Relaxed structures: Ia-3d Y3Al5O12(110) on F-43m ScNiSb(110)

1 cell of Y3Al5O12(110) on 4 of ScNiSb(110), with [1-1-1] along [1-1-1]; the film is strained by +1.3% and +1.3% in the plane and −0.7% along its normal. The learned potential PET-MAD placed the film on the substrate, for up to three pairs of terminations. DFT then relaxed up to 6 Å on each side of the interface, with the rest of the substrate held and the rest of the film rigid, and the same atoms of each slab alone.

The interface (50 Al, 44 Ni, 120 O, 44 Sb, 44 Sc and 30 Y atoms), relaxed in r2SCAN+rVV10:
332
Lattice="8.5783 6.0657 0 -8.5783 6.0657 0 0 0 57.6" pbc="T T F"
Sb 0 3.015 6.662
Sb -4.289 9.081 6.662
Sb 0 9.081 6.662
Sb 4.29 9.081 6.662
Sc -4.288 6.031 6.865
Sc 0.001 6.031 6.865
Sc 4.29 6.031 6.865
Sc 0.001 12.096 6.865
Ni -2.145 4.454 6.965
Ni 2.144 4.454 6.965
Ni -2.145 10.52 6.965
Ni 2.144 10.52 6.965
Sc -2.142 3.027 8.915
Sc 2.147 3.027 8.915
Sb -6.434 6.076 8.944
Sb -2.145 6.076 8.944
Sb 2.144 6.076 8.944
Sb 6.433 6.076 8.944
Sc -2.142 9.093 8.915
Sc 2.147 9.093 8.915
Ni 0 1.508 8.96
Ni -4.289 7.574 8.96
Ni 0 7.574 8.96
Ni 4.289 7.574 8.96
Sc 0.002 0.001 11.08
Sb -4.29 3.034 11.078
Sb -0.001 3.034 11.078
Sb 4.288 3.034 11.078
Ni -2.145 4.547 11.08
Ni 2.144 4.547 11.08
Sc -4.287 6.067 11.08
Sc 0.002 6.067 11.08
Sc 4.291 6.067 11.08
Sb -0.001 9.1 11.078
Ni -2.145 10.612 11.08
Ni 2.144 10.612 11.08
Ni 0 1.516 13.206
Sc -2.145 3.033 13.206
Sc 2.145 3.033 13.206
Sb -6.434 6.066 13.206
Sb -2.145 6.066 13.206
Sb 2.145 6.066 13.206
Sb 6.434 6.066 13.206
Ni -4.289 7.582 13.206
Ni 0 7.582 13.206
Ni 4.289 7.582 13.206
Sc -2.145 9.099 13.206
Sc 2.145 9.099 13.206
Sc 0 0 15.35
Sb -4.289 3.033 15.35
Sb 0 3.033 15.35
Sb 4.289 3.033 15.35
Ni -6.434 4.549 15.35
Ni -2.145 4.549 15.35
Ni 2.145 4.549 15.35
Ni 6.434 4.549 15.35
Sc -4.289 6.066 15.35
Sc 0 6.066 15.35
Sc 4.289 6.066 15.35
Sb 0 9.099 15.35
Ni 0 1.516 17.495
Sc -2.145 3.033 17.495
Sc 2.145 3.033 17.495
Sb -6.434 6.066 17.495
Sb -2.145 6.066 17.495
Sb 2.145 6.066 17.495
Sb 6.434 6.066 17.495
Ni -4.289 7.582 17.495
Ni 0 7.582 17.495
Ni 4.289 7.582 17.495
Sc -2.145 9.099 17.495
Sc 2.145 9.099 17.495
Sc 0 0 19.64
Sb -4.289 3.033 19.64
Sb 0 3.033 19.64
Sb 4.289 3.033 19.64
Ni -6.434 4.549 19.64
Ni -2.145 4.549 19.64
Ni 2.145 4.549 19.64
Ni 6.434 4.549 19.64
Sc -4.289 6.066 19.64
Sc 0 6.066 19.64
Sc 4.289 6.066 19.64
Sb 0 9.099 19.64
Ni 0 1.516 21.784
Sc -2.145 3.033 21.784
Sc 2.145 3.033 21.784
Sb -6.434 6.066 21.784
Sb -2.145 6.066 21.784
Sb 2.145 6.066 21.784
Sb 6.434 6.066 21.784
Ni -4.289 7.582 21.784
Ni 0 7.582 21.784
Ni 4.289 7.582 21.784
Sc -2.145 9.099 21.784
Sc 2.145 9.099 21.784
Sb 0.004 3.025 23.902
Sb 4.281 3.027 23.922
Ni -2.156 4.54 23.882
Ni 2.15 4.55 23.931
Sc -4.347 6.067 23.937
Sc 0.021 6.061 23.936
Sc 4.299 6.059 23.944
Sb 0.013 9.109 23.894
Sb 4.266 9.095 23.92
Ni -2.147 10.612 23.911
Sc 0.012 12.115 23.95
Ni -6.435 4.556 23.953
Ni -0.037 1.462 26.023
Sc -2.16 2.945 25.968
Sb -2.241 6.133 25.978
Ni 0.03 7.594 25.989
Sc -2.104 9.085 26.042
Sc 2.105 3.02 26.064
Sb 6.441 6.03 26.076
Sb 2.263 6.074 26.129
Ni -4.351 7.565 26.064
Ni 4.308 7.555 26.081
Sc 2.128 9.122 26.095
Sb -6.474 6.074 26.229
Ni -2.273 4.465 27.792
Sc -0.02 5.878 27.818
Sb -0.093 3.003 28.102
Sb -4.229 9.13 28.086
Sb 0.072 9.25 28.131
Sb -4.363 3.137 28.178
Ni 2.087 4.39 28.153
Ni -2.116 10.48 28.158
Ni -6.473 4.682 28.561
Sc 4.571 6.137 28.707
Sc -4.56 6.191 28.776
Sc -0.378 0.275 28.938
O 6.359 5.958 29.486
O -0.439 6.109 29.767
Al -1.646 4.751 29.961
Y -1.779 7.884 30.12
O -2.99 5.965 30.24
O 3.674 5.784 30.472
O 1.454 4.117 30.641
Al -6.794 5.849 30.684
O 0.279 0.79 30.829
Al 3.505 9.303 30.817
Y 3.372 3.246 30.925
Y 1.542 6.366 30.917
O -5.349 6.92 30.85
O 1.933 8.62 31.159
O -1.264 3.734 31.292
O 4.682 8.095 31.415
O -3.229 8.196 31.77
Al -3.902 6.32 31.923
O -0.329 7.701 31.876
Al 0.392 3.564 32.022
O -4.53 4.516 32.024
Al 4.504 6.393 32.015
Al 0.603 9.279 32.182
O 1.277 11.007 32.215
O 4.506 4.542 32.57
O 2.034 2.889 32.818
O 0.585 5.242 32.765
O -1.1 10.04 32.788
Y -2.779 3.218 32.867
O -2.34 5.815 32.916
Y 8.138 6.354 32.885
O 2.945 6.646 32.899
Al -2.798 9.443 32.947
Al -0.685 6.411 33.029
O 5.841 6.795 33.311
O -0.526 2.62 33.421
O -4.726 6.688 33.609
O 1.256 8.929 33.831
Y -5.945 4.777 34.075
Y 2.56 4.783 34.09
Al -6.011 7.814 34.056
Al 2.579 7.816 34.148
O -7.284 6.663 34.465
O 3.888 8.944 34.477
O -2.829 8.792 34.598
O -0.615 6.959 34.691
Al 5.838 6.303 35.046
Al -0.642 3.26 35.079
O -2.306 3.868 35.112
O 7.502 5.703 35.132
Y -2.775 6.297 35.089
Y -0.666 9.377 35.123
O 3.032 2.897 35.324
O 2.148 6.644 35.384
O 0.592 4.484 35.472
O 4.581 5.097 35.45
O -4.527 5.077 35.976
O 1.129 10.566 35.977
Al -3.844 3.272 36.144
Al -8.133 6.305 36.145
Al 0.446 6.305 36.144
Al -3.844 9.337 36.145
O -0.239 2.044 36.314
O 5.417 7.533 36.312
O -3.68 7.532 36.825
O 0.282 8.111 36.824
O -1.265 5.937 36.974
O -2.134 9.706 36.974
O -6.585 6.91 37.132
O 3.187 8.734 37.131
Y 1.522 3.273 37.194
Al -4.916 6.311 37.188
Y 3.656 6.305 37.194
Al 1.517 9.333 37.189
O 3.713 3.88 37.653
O 1.468 5.698 37.653
O -2.996 3.645 37.826
O 8.174 5.932 37.828
Y -1.698 1.755 38.247
Al -1.703 4.785 38.248
Y -1.698 7.822 38.247
Al -1.698 10.858 38.248
O -0.409 3.647 38.669
O 5.588 5.933 38.67
O -4.868 5.693 38.843
O 1.468 9.95 38.843
Al 3.66 3.267 39.307
Y -7.057 6.304 39.3
Al 1.52 6.311 39.308
Y 3.659 9.34 39.3
O 1.988 2.671 39.363
O 3.191 6.908 39.363
O -2.135 5.941 39.521
O -1.264 9.703 39.522
O 0.281 7.529 39.671
O -3.679 8.114 39.671
O -0.243 1.467 40.181
O 5.421 8.112 40.182
Al 0.445 3.273 40.351
Al -3.844 6.306 40.351
Al 4.734 6.306 40.35
Al 0.445 9.338 40.351
O 4.045 4.5 40.52
O 1.133 5.078 40.52
O -4.01 4.497 41.032
O 0.61 11.148 41.032
O -5.554 6.67 41.18
O 2.154 8.974 41.181
O -1.099 3.877 41.338
O 6.278 5.703 41.338
Al -2.77 3.278 41.396
Y -0.631 6.307 41.402
Al 7.95 6.3 41.395
Y -2.768 9.338 41.402
O -2.82 6.917 41.859
O -0.578 8.726 41.859
O 1.298 2.899 42.032
O 3.882 6.678 42.033
Y -5.989 4.788 42.454
Y 2.589 4.788 42.453
Al -5.987 7.825 42.454
Al 2.589 7.818 42.454
O 3.884 2.9 42.875
O 1.295 6.679 42.877
O -0.576 0.847 43.05
O -2.821 2.666 43.051
Y -0.632 3.272 43.507
Al -2.772 6.3 43.513
Y 5.81 6.306 43.507
Al -0.628 9.343 43.514
O -1.102 5.701 43.57
O -2.297 9.943 43.57
O -6.422 6.673 43.728
O 3.025 8.97 43.728
O -4.006 5.078 43.877
O 0.608 10.564 43.876
O 1.129 4.501 44.39
O 4.052 5.077 44.389
Al -3.844 3.272 44.558
Al -8.133 6.305 44.557
Al 0.446 6.305 44.558
Al -3.844 9.338 44.557
O -3.161 7.533 44.725
O -0.239 8.11 44.727
O 0.282 2.045 45.237
O 4.899 7.532 45.238
O -2.134 3.64 45.387
O 7.313 5.937 45.387
O 3.179 2.643 45.575
Al 1.507 3.258 45.6
Y -4.922 6.309 45.65
Al 3.675 6.306 45.633
O 2.007 6.968 45.599
Y 1.525 9.389 45.633
O -4.904 3.86 46.133
O -7.089 5.69 46.094
O -0.375 5.888 46.17
O -2.977 9.696 46.209
Y -1.662 7.834 46.541
Al -1.702 10.838 46.612
Y -1.71 1.763 46.698
Al -1.648 4.768 46.654
O -2.891 5.98 46.995
O -0.359 9.752 47.022
O 1.406 3.896 47.233
O 3.708 5.612 47.259
Y 1.434 6.121 47.636
Y 3.521 3.153 47.783
Al -7.058 6.253 47.818
Al -4.791 3.393 47.851
O -1.232 3.642 47.93
O 6.388 5.848 47.915
O -5.352 6.835 47.859
O 0.244 1.415 48.054
O 4.894 8.091 48.092
O -0.243 7.582 48.282
O 2.137 8.823 48.319
O -3.183 8.129 48.519
Al -3.486 6.246 48.707
Al 4.713 6.307 48.771
Al 0.322 9.399 48.764
Al 0.295 3.153 48.877
O -4.082 4.582 48.9
O 0.952 11.129 48.974
O 2.052 3.048 49.542
O 2.948 6.482 49.513
O 4.485 4.357 49.646
O 0.505 5.2 49.617
Al -2.693 9.416 49.552
Y 7.759 6.325 49.772
Al -0.479 6.711 49.842
O -1.12 9.92 49.814
O -2.16 6.251 49.967
Y -2.892 2.986 50.099
Al 2.433 8.106 50.102
O 5.714 6.796 50.208
O -0.667 2.451 50.271
O 0.724 7.904 50.542
Y 2.421 4.735 50.607
O 3.716 8.83 50.926

The strained slab of Ia-3d Y3Al5O12(110) alone (50 Al, 120 O and 30 Y atoms), relaxed in r2SCAN+rVV10:
200
Lattice="8.5783 6.0657 0 -8.5783 6.0657 0 0 0 35.84" pbc="T T F"
O -3.292 9.129 7.109
O -0.402 6.07 7.284
Y -1.94 7.81 7.825
Al -1.483 4.934 7.955
O -2.934 5.84 8.148
O 1.5 3.922 8.284
O 3.635 5.701 8.321
Y 3.674 3.41 8.447
Y 1.51 6.106 8.517
O -5.33 6.93 8.694
O 1.783 8.798 8.66
O -1.244 3.585 8.941
Al -6.892 6.434 8.99
Al 3.394 9.188 9.021
O 0.351 1.401 9.136
O 4.683 8.088 9.168
Al 0.487 3.228 9.627
O -0.305 7.652 9.614
Al -3.894 6.309 9.699
O -3.201 8.088 9.666
Al 4.419 6.351 9.79
O -4.628 4.493 9.927
Al 0.517 9.27 9.928
O 1.13 11.097 9.877
O 4.551 4.54 10.409
O 0.573 5.131 10.416
O 2.091 2.878 10.638
O -1.116 10.002 10.621
Y -2.696 3.25 10.667
O -2.305 5.697 10.738
O 2.883 6.715 10.667
Al -0.637 6.352 10.784
Al -2.819 9.383 10.773
Y 8.012 6.38 10.854
O 5.773 6.823 11.13
O -0.593 2.617 11.274
O -4.727 6.649 11.452
O 1.291 8.985 11.534
Y 2.496 4.756 11.808
Al -5.991 7.823 11.876
Y -5.948 4.79 11.956
Al 2.551 7.816 11.975
O -7.295 6.658 12.277
O 3.864 8.941 12.299
O -2.831 8.766 12.439
O -0.59 6.949 12.453
Al -0.665 3.272 12.907
O -2.335 3.872 12.938
Y -2.77 6.289 12.885
Al 5.772 6.302 12.865
Y -0.686 9.348 12.931
O 7.454 5.707 12.969
O 3.015 2.903 13.148
O 2.119 6.646 13.191
O 0.569 4.493 13.277
O 4.551 5.089 13.27
O -4.546 5.074 13.79
O 1.11 10.563 13.791
Al -3.863 3.269 13.959
Al -8.152 6.302 13.959
Al 0.427 6.301 13.959
Al -3.863 9.334 13.959
O -0.258 2.041 14.128
O 5.398 7.529 14.127
O -3.699 7.528 14.64
O 0.263 8.107 14.639
O -1.284 5.933 14.788
O -2.153 9.703 14.789
O -6.604 6.907 14.946
O 3.168 8.73 14.946
Y 1.503 3.27 15.009
Al -4.935 6.307 15.003
Y 3.637 6.301 15.008
Al 1.498 9.329 15.004
O 3.694 3.877 15.467
O 1.449 5.694 15.467
O -3.015 3.641 15.641
O 8.155 5.929 15.642
Y -1.717 1.752 16.062
Al -1.722 4.782 16.063
Y -1.717 7.818 16.061
Al -1.717 10.855 16.062
O -0.429 3.643 16.484
O 5.569 5.929 16.485
O -4.887 5.689 16.657
O 1.449 9.946 16.658
Al 3.641 3.263 17.122
Y -7.076 6.301 17.114
Al 1.501 6.308 17.122
Y 3.64 9.336 17.114
O 1.969 2.667 17.178
O 3.172 6.905 17.178
O -2.154 5.938 17.336
O -1.283 9.7 17.336
O 0.262 7.526 17.485
O -3.698 8.111 17.485
O -0.262 1.464 17.996
O 5.402 8.109 17.997
Al 0.426 3.27 18.165
Al -3.863 6.303 18.166
Al 4.715 6.303 18.165
Al 0.426 9.335 18.165
O 4.026 4.497 18.335
O 1.114 5.075 18.335
O -4.029 4.493 18.847
O 0.591 11.144 18.846
O -5.573 6.666 18.995
O 2.135 8.97 18.996
Al -2.789 3.275 19.21
O -1.118 3.873 19.152
O 6.259 5.7 19.153
Y -0.65 6.304 19.217
Al 7.931 6.297 19.209
Y -2.787 9.335 19.216
O -2.839 6.914 19.673
O -0.597 8.723 19.673
O 1.279 2.895 19.846
O 3.863 6.675 19.848
Y -6.008 4.785 20.269
Y 2.57 4.784 20.268
Al -6.006 7.821 20.268
Al 2.57 7.814 20.268
O 3.865 2.896 20.689
O 1.276 6.675 20.691
O -0.595 0.844 20.864
O -2.84 2.662 20.865
Y -0.651 3.269 21.322
Al -2.791 6.296 21.328
Y 5.791 6.302 21.321
Al -0.647 9.34 21.328
O -1.121 5.697 21.385
O -2.316 9.939 21.384
O -6.441 6.67 21.543
O 3.006 8.966 21.543
O -4.025 5.074 21.692
O 0.589 10.561 21.691
O 1.11 4.497 22.205
O 4.033 5.074 22.203
Al -3.863 3.268 22.372
Al -8.152 6.301 22.372
Al 0.427 6.302 22.372
Al -3.863 9.335 22.372
O -3.18 7.529 22.54
O -0.258 8.106 22.541
O 0.263 2.041 23.052
O 4.88 7.528 23.053
O -2.153 3.637 23.202
O 7.294 5.933 23.201
O 3.159 2.64 23.389
Al 1.488 3.254 23.414
Al 3.656 6.303 23.448
O 1.988 6.964 23.414
Y 1.506 9.386 23.447
Y -4.941 6.306 23.464
O -4.923 3.857 23.948
O -7.108 5.686 23.909
O -0.394 5.884 23.984
O -2.996 9.693 24.024
Y -1.681 7.831 24.356
Al -1.722 10.835 24.427
Y -1.73 1.76 24.513
Al -1.667 4.765 24.469
O -2.91 5.977 24.81
O -0.378 9.749 24.837
O 1.387 3.892 25.048
O 3.689 5.609 25.074
Y 1.415 6.118 25.451
Y 3.502 3.149 25.597
Al -7.077 6.25 25.632
O -1.251 3.639 25.745
O 6.369 5.845 25.73
O -5.371 6.831 25.673
Al 3.768 9.455 25.666
O 0.225 1.412 25.869
O 4.875 8.087 25.906
O -0.262 7.579 26.097
O 2.118 8.82 26.134
O -3.202 8.126 26.334
Al -3.505 6.242 26.521
Al 4.693 6.303 26.585
Al 0.303 9.396 26.578
Al 0.276 3.15 26.692
O -4.101 4.579 26.715
O 0.933 11.125 26.788
O 2.929 6.479 27.328
O 2.033 3.044 27.357
O 0.486 5.197 27.431
Al -2.712 9.412 27.367
O 4.466 4.354 27.46
Y 7.74 6.321 27.587
O -1.139 9.916 27.629
Al -0.498 6.708 27.657
O -2.179 6.247 27.782
Y -2.911 2.983 27.914
Al 2.413 8.103 27.916
O 5.695 6.793 28.023
O -0.686 2.447 28.086
Y 2.402 4.732 28.421
O 0.705 7.901 28.357
O 3.697 8.826 28.741
